Relaxed structures from a DFT study of Sb on Ru's site at the prismatic ⟨a⟩ edge dislocation in Ru (P63/mmc)

They can include metastable forms and reference structures, such as a clean host or a free molecule. Learned potentials proposed many of the starting structures, and made any amorphous part.

The defect in the dipole's cell (Ru647Sb), relaxed in PBEsol with the first 420 atoms held:
648
Lattice="36.5623 0 0 1.2785 27.9945 0 0 0 8.4954" pbc="T T T"
Ru 24.765 1.202 0.001
Ru 27.54 1.221 0.001
Ru 21.99 1.262 0.001
Ru 30.333 1.317 0.001
Ru 19.19 1.385 0.001
Ru 33.139 1.44 0.001
Ru 16.396 1.511 0.001
Ru 13.59 1.647 0.001
Ru 35.95 1.571 0.001
Ru 2.203 1.706 0.001
Ru 5.069 1.844 0.001
Ru 10.767 1.772 0.001
Ru 7.897 1.909 0.001
Ru 26.142 3.534 0.001
Ru 20.654 3.629 0.001
Ru 23.401 3.554 0.001
Ru 28.887 3.576 0.001
Ru 17.89 3.741 0.001
Ru 31.65 3.666 0.001
Ru 34.426 3.784 0.001
Ru 0.657 3.914 0.001
Ru 15.121 3.865 0.001
Ru 12.313 3.998 0.001
Ru 3.474 4.056 0.001
Ru 9.509 4.143 0.001
Ru 6.395 4.243 0.001
Ru 22.066 5.915 0.001
Ru 24.777 5.869 0.001
Ru 27.488 5.876 0.001
Ru 30.207 5.932 0.001
Ru 19.352 6 0.001
Ru 32.933 6.026 0.001
Ru 16.627 6.112 0.001
Ru 35.669 6.143 0.001
Ru 13.882 6.231 0.001
Ru 1.887 6.271 0.001
Ru 4.671 6.44 0
Ru 8.126 6.424 0.002
Ru 11.076 6.373 0.001
Ru 20.774 8.295 0.001
Ru 18.115 8.397 0.001
Ru 34.137 8.417 0.001
Ru 15.479 8.521 0.001
Ru 36.764 8.554 0.001
Ru 2.775 8.739 0.001
Ru 12.884 8.674 0.001
Ru 5.314 8.927 0
Ru 10.343 8.872 0.001
Ru 7.816 8.973 0
Ru 16.89 10.828 0.001
Ru 1.378 11.002 0.001
Ru 14.286 10.968 0.001
Ru 11.699 11.111 0
Ru 3.963 11.15 0
Ru 9.12 11.232 0
Ru 6.54 11.268 0
Ru 15.657 13.281 0.001
Ru 2.6 13.446 0.001
Ru 13.059 13.422 0.001
Ru 10.453 13.534 0
Ru 5.211 13.555 0
Ru 7.834 13.588 0
Ru 14.404 15.726 0.001
Ru 3.868 15.844 0.001
Ru 11.784 15.834 0.001
Ru 6.508 15.903 0
Ru 9.151 15.898 0
Ru 15.769 18.034 0.001
Ru 2.503 18.141 0.001
Ru 13.133 18.141 0.001
Ru 5.159 18.216 0.001
Ru 7.822 18.243 0
Ru 10.483 18.217 0.001
Ru 17.189 20.329 0.001
Ru 1.092 20.422 0.001
Ru 14.523 20.439 0.001
Ru 3.776 20.514 0.001
Ru 11.845 20.524 0.001
Ru 6.469 20.566 0.001
Ru 9.158 20.57 0.001
Ru 15.982 22.708 0.001
Ru 2.343 22.786 0.001
Ru 13.249 22.813 0.001
Ru 5.077 22.868 0.001
Ru 7.804 22.904 0.001
Ru 10.526 22.884 0.001
Ru 20.261 24.809 0.001
Ru 17.467 24.945 0.001
Ru 34.643 24.894 0.001
Ru 37.432 25.022 0.001
Ru 3.651 25.136 0.001
Ru 14.694 25.067 0.001
Ru 6.417 25.216 0.001
Ru 9.171 25.229 0.001
Ru 11.925 25.176 0.001
Ru 21.782 27.03 0.001
Ru 30.282 26.962 0.001
Ru 33.114 27.098 0.001
Ru 18.981 27.157 0.001
Ru 35.924 27.229 0.001
Ru 16.175 27.292 0.001
Ru 2.173 27.36 0.001
Ru 13.38 27.418 0.001
Ru 4.981 27.483 0.001
Ru 10.567 27.534 0.001
Ru 7.786 27.562 0.001
Ru 26.152 0.435 2.125
Ru 23.372 0.461 2.125
Ru 28.958 0.516 2.125
Ru 20.559 0.578 2.125
Ru 31.766 0.639 2.125
Ru 17.763 0.703 2.125
Ru 14.957 0.839 2.125
Ru 34.579 0.771 2.125
Ru 0.827 0.902 2.125
Ru 3.659 1.037 2.125
Ru 12.157 0.965 2.125
Ru 6.496 1.134 2.125
Ru 9.307 1.102 2.125
Ru 22.014 2.82 2.125
Ru 24.768 2.768 2.125
Ru 27.522 2.782 2.125
Ru 19.245 2.928 2.125
Ru 30.288 2.863 2.125
Ru 16.472 3.05 2.125
Ru 33.07 2.978 2.125
Ru 35.86 3.106 2.125
Ru 2.108 3.243 2.125
Ru 13.678 3.187 2.125
Ru 10.872 3.315 2.124
Ru 4.968 3.399 2.125
Ru 7.934 3.515 2.124
Ru 23.413 5.112 2.125
Ru 26.134 5.093 2.125
Ru 28.861 5.13 2.125
Ru 20.689 5.183 2.125
Ru 31.595 5.213 2.125
Ru 17.957 5.288 2.125
Ru 34.339 5.323 2.125
Ru 0.541 5.446 2.125
Ru 15.217 5.404 2.125
Ru 12.43 5.527 2.125
Ru 3.346 5.568 2.125
Ru 6.318 5.638 2.125
Ru 9.603 5.611 2.124
Ru 19.414 7.556 2.125
Ru 16.748 7.666 2.125
Ru 35.508 7.695 2.125
Ru 1.57 7.84 2.125
Ru 14.112 7.795 2.125
Ru 4.108 8.04 2.125
Ru 6.596 8.019 2.122
Ru 11.534 7.96 2.124
Ru 9.025 8.075 2.125
Ru 18.169 9.961 2.125
Ru 15.552 10.085 2.125
Ru 36.681 10.11 2.125
Ru 12.957 10.219 2.124
Ru 2.706 10.267 2.124
Ru 5.28 10.43 2.124
Ru 10.38 10.374 2.124
Ru 7.823 10.495 2.124
Ru 16.926 12.399 2.125
Ru 14.328 12.541 2.125
Ru 1.331 12.571 2.125
Ru 3.927 12.704 2.124
Ru 11.735 12.678 2.124
Ru 6.529 12.803 2.124
Ru 9.135 12.777 2.124
Ru 15.679 14.852 2.125
Ru 2.579 14.997 2.124
Ru 13.073 14.981 2.124
Ru 5.198 15.096 2.124
Ru 7.83 15.126 2.124
Ru 10.457 15.081 2.124
Ru 14.427 17.294 2.125
Ru 3.847 17.399 2.124
Ru 11.796 17.395 2.124
Ru 6.497 17.454 2.124
Ru 9.149 17.451 2.124
Ru 15.822 19.598 2.125
Ru 2.46 19.695 2.125
Ru 13.163 19.7 2.124
Ru 5.136 19.769 2.124
Ru 7.815 19.795 2.124
Ru 10.493 19.772 2.124
Ru 17.312 21.883 2.125
Ru 1.005 21.973 2.125
Ru 14.585 21.995 2.125
Ru 3.73 22.066 2.125
Ru 6.45 22.121 2.124
Ru 9.16 22.127 2.124
Ru 11.872 22.081 2.124
Ru 18.818 24.131 2.125
Ru 36.076 24.216 2.125
Ru 2.289 24.333 2.125
Ru 16.049 24.255 2.125
Ru 5.052 24.422 2.124
Ru 10.537 24.442 2.125
Ru 13.284 24.367 2.125
Ru 7.796 24.463 2.124
Ru 20.35 26.348 2.125
Ru 34.553 26.429 2.125
Ru 17.544 26.485 2.125
Ru 14.748 26.611 2.125
Ru 37.363 26.559 2.125
Ru 3.606 26.682 2.125
Ru 11.949 26.733 2.125
Ru 6.4 26.777 2.125
Ru 9.174 26.795 2.124
Ru 24.765 1.202 4.249
Ru 27.54 1.221 4.249
Ru 21.99 1.262 4.249
Ru 30.333 1.317 4.249
Ru 19.19 1.385 4.249
Ru 33.139 1.44 4.249
Ru 16.396 1.511 4.249
Ru 13.59 1.647 4.249
Ru 35.95 1.571 4.249
Ru 2.203 1.706 4.249
Ru 5.069 1.844 4.248
Ru 10.767 1.772 4.249
Ru 7.897 1.909 4.248
Ru 26.142 3.534 4.249
Ru 20.654 3.629 4.249
Ru 23.401 3.554 4.249
Ru 28.887 3.576 4.249
Ru 17.89 3.741 4.249
Ru 31.65 3.666 4.249
Ru 34.426 3.784 4.249
Ru 0.657 3.914 4.249
Ru 15.121 3.864 4.249
Ru 12.313 3.998 4.249
Ru 3.474 4.056 4.248
Ru 9.509 4.143 4.249
Ru 6.395 4.243 4.249
Ru 22.066 5.915 4.249
Ru 24.777 5.869 4.249
Ru 27.488 5.876 4.249
Ru 30.207 5.932 4.249
Ru 19.352 6 4.249
Ru 32.933 6.026 4.249
Ru 16.627 6.112 4.249
Ru 35.669 6.143 4.249
Ru 13.882 6.231 4.248
Ru 1.887 6.271 4.248
Ru 4.671 6.439 4.248
Ru 8.126 6.424 4.25
Ru 11.076 6.373 4.249
Ru 20.774 8.295 4.249
Ru 18.115 8.397 4.249
Ru 34.137 8.417 4.249
Ru 15.479 8.521 4.249
Ru 36.764 8.554 4.249
Ru 2.775 8.739 4.248
Ru 12.884 8.674 4.248
Ru 5.314 8.927 4.248
Ru 10.343 8.872 4.249
Ru 7.816 8.973 4.247
Ru 16.89 10.828 4.249
Ru 1.378 11.002 4.248
Ru 14.286 10.968 4.249
Ru 11.699 11.111 4.248
Ru 3.963 11.15 4.248
Ru 9.12 11.232 4.248
Ru 6.54 11.268 4.248
Ru 15.657 13.281 4.249
Ru 2.6 13.446 4.248
Ru 13.059 13.422 4.248
Ru 10.453 13.534 4.248
Ru 5.211 13.555 4.248
Ru 7.834 13.588 4.248
Ru 14.404 15.726 4.248
Ru 3.868 15.844 4.248
Ru 11.784 15.834 4.248
Ru 6.508 15.903 4.248
Ru 9.151 15.898 4.248
Ru 15.769 18.034 4.249
Ru 2.503 18.141 4.248
Ru 13.133 18.141 4.248
Ru 5.159 18.216 4.248
Ru 7.822 18.243 4.248
Ru 10.483 18.217 4.248
Ru 17.189 20.329 4.249
Ru 1.092 20.422 4.249
Ru 14.523 20.439 4.248
Ru 3.776 20.514 4.248
Ru 11.845 20.524 4.248
Ru 6.469 20.566 4.248
Ru 9.158 20.57 4.248
Ru 15.982 22.708 4.249
Ru 2.343 22.786 4.249
Ru 13.249 22.813 4.248
Ru 5.077 22.868 4.248
Ru 7.804 22.904 4.248
Ru 10.526 22.884 4.248
Ru 20.261 24.809 4.249
Ru 17.467 24.945 4.249
Ru 34.643 24.894 4.249
Ru 37.432 25.022 4.249
Ru 3.651 25.136 4.249
Ru 14.694 25.067 4.249
Ru 6.417 25.216 4.248
Ru 9.171 25.229 4.248
Ru 11.925 25.176 4.248
Ru 21.782 27.03 4.249
Ru 30.282 26.962 4.249
Ru 33.114 27.098 4.249
Ru 18.981 27.157 4.249
Ru 35.924 27.229 4.249
Ru 16.175 27.292 4.249
Ru 2.173 27.36 4.249
Ru 13.38 27.418 4.249
Ru 4.981 27.483 4.249
Ru 10.567 27.534 4.248
Ru 7.786 27.562 4.248
Ru 26.152 0.435 6.373
Ru 23.372 0.461 6.373
Ru 28.958 0.516 6.373
Ru 20.559 0.578 6.373
Ru 31.766 0.639 6.373
Ru 17.763 0.703 6.373
Ru 14.957 0.839 6.372
Ru 34.579 0.771 6.373
Ru 0.827 0.902 6.372
Ru 3.659 1.037 6.372
Ru 12.157 0.965 6.373
Ru 6.496 1.134 6.372
Ru 9.307 1.102 6.372
Ru 22.014 2.82 6.373
Ru 24.768 2.768 6.373
Ru 27.522 2.782 6.373
Ru 19.245 2.928 6.373
Ru 30.288 2.863 6.373
Ru 16.472 3.05 6.373
Ru 33.07 2.978 6.373
Ru 35.86 3.106 6.372
Ru 2.108 3.243 6.372
Ru 13.678 3.187 6.373
Ru 10.872 3.315 6.372
Ru 4.968 3.399 6.372
Ru 7.934 3.515 6.372
Ru 23.413 5.112 6.373
Ru 26.134 5.093 6.373
Ru 28.861 5.13 6.373
Ru 20.689 5.183 6.373
Ru 31.595 5.213 6.373
Ru 17.957 5.288 6.373
Ru 34.339 5.323 6.372
Ru 0.541 5.446 6.372
Ru 15.217 5.404 6.373
Ru 12.43 5.527 6.373
Ru 3.346 5.568 6.373
Ru 6.318 5.638 6.373
Ru 9.602 5.611 6.372
Ru 19.414 7.556 6.373
Ru 16.748 7.666 6.373
Ru 35.508 7.695 6.373
Ru 1.57 7.84 6.373
Ru 14.112 7.795 6.372
Ru 4.108 8.04 6.372
Ru 6.596 8.019 6.37
Ru 11.534 7.96 6.372
Ru 9.025 8.075 6.372
Ru 18.169 9.961 6.373
Ru 15.552 10.085 6.372
Ru 36.681 10.11 6.372
Ru 12.957 10.219 6.372
Ru 2.706 10.267 6.372
Ru 5.28 10.43 6.371
Ru 10.38 10.374 6.372
Ru 7.823 10.495 6.371
Ru 16.926 12.399 6.372
Ru 14.328 12.541 6.372
Ru 1.331 12.571 6.372
Ru 3.927 12.704 6.372
Ru 11.735 12.678 6.372
Ru 6.529 12.803 6.371
Ru 9.135 12.777 6.371
Ru 15.679 14.852 6.372
Ru 2.579 14.997 6.372
Ru 13.073 14.981 6.372
Ru 5.198 15.096 6.371
Ru 7.83 15.126 6.372
Ru 10.457 15.081 6.371
Ru 14.427 17.294 6.372
Ru 3.847 17.399 6.372
Ru 11.796 17.395 6.372
Ru 6.497 17.454 6.372
Ru 9.149 17.451 6.372
Ru 15.822 19.598 6.372
Ru 2.46 19.695 6.372
Ru 13.163 19.7 6.372
Ru 5.136 19.769 6.372
Ru 7.815 19.795 6.372
Ru 10.493 19.772 6.372
Ru 17.312 21.883 6.372
Ru 1.005 21.973 6.372
Ru 14.585 21.995 6.372
Ru 3.73 22.066 6.372
Ru 6.45 22.121 6.372
Ru 9.16 22.127 6.372
Ru 11.872 22.081 6.372
Ru 18.818 24.131 6.372
Ru 36.076 24.216 6.373
Ru 2.289 24.333 6.372
Ru 16.049 24.255 6.372
Ru 5.052 24.422 6.372
Ru 10.537 24.442 6.372
Ru 13.284 24.367 6.372
Ru 7.796 24.463 6.372
Ru 20.35 26.348 6.372
Ru 34.553 26.429 6.373
Ru 17.544 26.485 6.372
Ru 14.748 26.611 6.372
Ru 37.363 26.559 6.372
Ru 3.606 26.682 6.372
Ru 11.949 26.733 6.372
Ru 6.4 26.777 6.372
Ru 9.174 26.795 6.372
Ru 23.443 8.222 0.001
Ru 26.122 8.197 0.001
Ru 28.802 8.224 0.001
Ru 31.478 8.302 0.001
Ru 24.784 10.536 0.002
Ru 27.44 10.536 0.002
Ru 22.141 10.599 0.001
Ru 30.093 10.59 0.002
Ru 19.508 10.701 0.001
Ru 32.726 10.704 0.001
Ru 35.344 10.841 0.001
Ru 23.476 12.913 0.001
Ru 20.862 13.015 0.002
Ru 31.359 13.001 0.002
Ru 18.256 13.143 0.001
Ru 33.965 13.139 0.002
Ru 36.563 13.296 0.001
Ru 22.199 15.316 0
Ru 32.607 15.427 0.001
Ru 19.608 15.454 0.001
Ru 17.01 15.596 0.001
Ru 35.201 15.59 0.001
Ru 1.246 15.732 0.001
Ru 23.551 17.622 0.002
Ru 31.238 17.733 0.002
Ru 20.976 17.777 0.001
Ru 18.385 17.91 0.002
Ru 33.823 17.891 0.001
Ru 36.431 18.024 0.002
Ru 24.909 19.935 0.023
Ru 29.836 19.971 0.011
Ru 19.823 20.201 0.002
Ru 32.371 20.161 0
Ru 34.995 20.305 0.001
Ru 24.323 22.397 0.001
Ru 27.629 22.363 0.012
Ru 30.602 22.44 0.001
Ru 21.505 22.469 0.001
Ru 18.72 22.592 0.001
Ru 33.403 22.555 0.001
Ru 36.164 22.677 0.001
Ru 26.005 24.48 0.001
Ru 28.975 24.603 0.001
Ru 23.06 24.686 0
Ru 31.835 24.759 0.001
Ru 24.632 26.894 0.001
Ru 27.443 26.863 0.001
Ru 24.779 7.425 2.125
Ru 27.47 7.429 2.125
Ru 22.09 7.469 2.125
Ru 30.162 7.483 2.125
Ru 32.848 7.574 2.125
Ru 26.113 9.745 2.125
Ru 23.451 9.775 2.125
Ru 28.781 9.772 2.125
Ru 20.803 9.854 2.125
Ru 31.436 9.855 2.125
Ru 34.07 9.974 2.125
Ru 24.789 12.093 2.125
Ru 27.43 12.087 2.125
Ru 30.065 12.15 2.125
Ru 22.15 12.158 2.125
Ru 19.533 12.269 2.125
Ru 32.693 12.263 2.125
Ru 35.298 12.409 2.125
Ru 26.066 14.349 2.125
Ru 28.758 14.387 2.126
Ru 23.482 14.469 2.125
Ru 20.873 14.572 2.125
Ru 31.336 14.562 2.126
Ru 18.279 14.714 2.125
Ru 33.94 14.701 2.125
Ru 36.535 14.86 2.125
Sb 27.402 16.679 2.126
Ru 24.789 16.761 2.125
Ru 22.243 16.887 2.125
Ru 30.003 16.856 2.126
Ru 19.651 17.027 2.125
Ru 32.555 17.001 2.125
Ru 17.045 17.166 2.125
Ru 35.157 17.156 2.125
Ru 1.214 17.294 2.125
Ru 23.593 19.118 2.125
Ru 26.15 19.101 2.127
Ru 28.599 19.157 2.125
Ru 21.056 19.326 2.125
Ru 31.167 19.256 2.125
Ru 33.736 19.449 2.125
Ru 18.459 19.473 2.125
Ru 36.363 19.582 2.125
Ru 22.86 21.624 2.125
Ru 25.781 21.6 2.12
Ru 29.296 21.574 2.126
Ru 32.062 21.733 2.125
Ru 20.052 21.765 2.125
Ru 34.836 21.857 2.125
Ru 27.548 23.76 2.125
Ru 24.415 23.872 2.125
Ru 21.626 23.997 2.125
Ru 30.472 23.956 2.126
Ru 33.285 24.086 2.125
Ru 26.045 26.088 2.125
Ru 23.167 26.228 2.125
Ru 28.869 26.157 2.125
Ru 31.742 26.298 2.125
Ru 23.443 8.222 4.249
Ru 26.122 8.197 4.25
Ru 28.802 8.224 4.25
Ru 31.479 8.302 4.249
Ru 24.784 10.536 4.248
Ru 27.44 10.536 4.249
Ru 22.141 10.599 4.249
Ru 30.093 10.59 4.248
Ru 19.508 10.701 4.249
Ru 32.726 10.704 4.249
Ru 35.343 10.841 4.248
Ru 23.476 12.913 4.249
Ru 20.862 13.014 4.248
Ru 31.359 13.002 4.249
Ru 18.256 13.143 4.249
Ru 33.965 13.139 4.248
Ru 36.563 13.296 4.248
Ru 32.607 15.427 4.25
Ru 19.608 15.454 4.249
Ru 17.01 15.596 4.248
Ru 35.201 15.59 4.249
Ru 1.247 15.731 4.248
Ru 23.551 17.622 4.248
Ru 31.239 17.733 4.249
Ru 20.976 17.777 4.249
Ru 18.385 17.909 4.248
Ru 33.822 17.891 4.249
Ru 36.431 18.024 4.248
Ru 24.909 19.935 4.227
Ru 29.836 19.971 4.239
Ru 19.823 20.201 4.248
Ru 32.372 20.162 4.25
Ru 34.995 20.305 4.249
Ru 24.325 22.396 4.249
Ru 27.629 22.362 4.238
Ru 30.602 22.44 4.249
Ru 21.506 22.469 4.249
Ru 18.72 22.592 4.249
Ru 33.403 22.555 4.25
Ru 36.163 22.677 4.249
Ru 28.975 24.603 4.249
Ru 31.836 24.759 4.249
Ru 24.632 26.894 4.249
Ru 27.443 26.864 4.249
Ru 26.101 12.855 4.255
Ru 28.744 12.887 4.255
Ru 24.803 15.219 4.256
Ru 27.404 15.152 4.316
Ru 22.199 15.316 4.251
Ru 30.006 15.296 4.254
Ru 26.103 17.527 4.303
Ru 28.668 17.6 4.303
Ru 22.401 20.036 4.252
Ru 27.343 19.998 4.324
Ru 26.005 24.481 4.25
Ru 23.06 24.686 4.251
Ru 24.778 7.424 6.373
Ru 27.47 7.429 6.373
Ru 22.091 7.47 6.373
Ru 30.163 7.482 6.373
Ru 32.847 7.574 6.373
Ru 26.114 9.749 6.373
Ru 23.451 9.775 6.373
Ru 28.78 9.777 6.373
Ru 20.802 9.853 6.373
Ru 31.435 9.854 6.373
Ru 34.07 9.973 6.373
Ru 24.78 12.087 6.373
Ru 27.43 12.084 6.373
Ru 30.074 12.143 6.373
Ru 22.149 12.16 6.373
Ru 19.532 12.268 6.373
Ru 32.693 12.266 6.373
Ru 35.3 12.408 6.372
Ru 26.082 14.388 6.373
Ru 28.747 14.425 6.373
Ru 23.481 14.46 6.373
Ru 20.874 14.572 6.373
Ru 31.338 14.553 6.373
Ru 18.278 14.714 6.373
Ru 33.939 14.701 6.373
Ru 36.536 14.859 6.373
Ru 27.397 16.732 6.373
Ru 24.8 16.755 6.373
Ru 29.989 16.843 6.373
Ru 22.232 16.885 6.373
Ru 19.648 17.027 6.373
Ru 32.566 16.997 6.373
Ru 17.045 17.167 6.373
Ru 35.159 17.156 6.373
Ru 1.214 17.294 6.372
Ru 26.104 19.037 6.373
Ru 23.591 19.124 6.373
Ru 28.638 19.085 6.373
Ru 21.05 19.32 6.373
Ru 31.171 19.257 6.373
Ru 33.739 19.445 6.373
Ru 18.457 19.473 6.373
Ru 36.365 19.582 6.373
Ru 22.862 21.623 6.372
Ru 25.798 21.577 6.374
Ru 29.273 21.563 6.374
Ru 32.055 21.729 6.373
Ru 20.054 21.765 6.373
Ru 34.834 21.857 6.373
Ru 27.549 23.75 6.372
Ru 24.423 23.859 6.372
Ru 30.469 23.948 6.373
Ru 21.624 23.998 6.372
Ru 33.285 24.087 6.373
Ru 26.043 26.086 6.373
Ru 23.17 26.227 6.373
Ru 28.871 26.154 6.373
Ru 31.739 26.295 6.373
Ru 27.404 15.152 8.431
Ru 26.103 17.526 8.445
Ru 28.667 17.601 8.443
Ru 27.342 19.998 8.423
Ru 26.101 12.855 8.491
Ru 28.744 12.887 8.492
Ru 24.803 15.219 8.49
Ru 30.006 15.295 8.492
Ru 22.401 20.036 8.494
